Relaxed structures from a DFT study of the aqueous cleavage of the P-O bond of [PH(O)2-OPH(O)2]²⁻ by water; 3 further explicit waters

They can include metastable forms and fragments. Learned potentials proposed many of the starting structures.

The reactants' complex (10 H, 9 O and 2 P atoms, charge -2, singlet), relaxed in B3LYP-D4 in a continuum of water:
21
pbc="F F F"
O 1.914 -0.146 -1.392
P 0.733 -1.055 -1.556
O -0.603 -0.431 -1.872
O 0.578 -2.008 -0.246
P 0.663 -1.753 1.367
O -0.486 -0.866 1.779
O 0.785 -3.102 2
O -1.163 2.139 -1.189
O -2.624 -0.944 -0.005
O 2.303 1.809 0.532
O -0.345 1.86 1.457
H 1.01 -2.048 -2.501
H 1.858 -1.035 1.487
H -0.96 1.21 -1.469
H 2.18 1.114 -0.154
H -2.029 -0.791 -0.77
H -2.122 2.225 -1.29
H -1.983 -0.949 0.739
H 1.41 1.885 0.937
H -0.705 2.002 0.551
H -0.412 0.885 1.595

The products' complex (10 H, 9 O and 2 P atoms, charge -2, singlet), relaxed in B3LYP-D4 in a continuum of water:
21
pbc="F F F"
O 1.171 2.284 -0.777
P 0.142 1.5 -1.711
O 0.675 0.129 -2.074
O -1.254 1.533 -1.124
P -1.367 -0.649 1.783
O -0.502 0.329 2.546
O -0.641 -1.796 1.106
O -1.055 -2.025 -1.652
O 1.84 -1.338 -0.023
O 1.837 1.025 1.398
O -2.31 0.109 0.742
H 0.167 2.328 -2.84
H -2.342 -1.173 2.642
H -0.994 -2.022 -0.67
H -0.482 -1.267 -1.902
H 1.521 -0.843 -0.814
H 0.997 -1.579 0.431
H 1.42 1.816 0.097
H 2.033 0.162 0.958
H -1.839 0.648 0.015
H 0.983 0.83 1.871

An intermediate (10 H, 9 O and 2 P atoms, charge -2, singlet), relaxed in B3LYP-D4 in a continuum of water:
21
pbc="F F F"
O 0.756 -2.183 -1.289
P 0.475 -1.976 0.195
O -0.57 -2.871 0.815
O 0.154 -0.447 0.39
P -0.66 0.475 1.756
O -0.688 1.743 0.925
O 0.67 0.116 2.631
O 2.127 0.07 -2.248
O -1.507 1.071 3.141
O -0.11 1.737 -1.678
O -1.148 -0.693 -2.733
H 1.687 -2.173 0.882
H -1.63 -0.519 1.704
H 1.709 -0.764 -1.93
H 1.431 0.74 -2.084
H 0.555 0.398 3.553
H -1.257 1.984 3.352
H -0.291 2.636 -1.989
H -0.31 1.739 -0.696
H -0.88 0.2 -2.43
H -0.513 -1.284 -2.267

A reactant or product on its own (2 H, 5 O and 2 P atoms, charge -2, singlet), relaxed in B3LYP-D4 in a continuum of water:
9
pbc="F F F"
O 0.923 1.673 -0.834
P -0.299 1.447 0.006
O -0.633 2.417 1.098
O -0.195 -0.023 0.726
P 0.278 -1.45 0.07
O -0.375 -1.618 -1.27
O 0.06 -2.484 1.134
H -1.413 1.272 -0.827
H 1.653 -1.235 -0.103
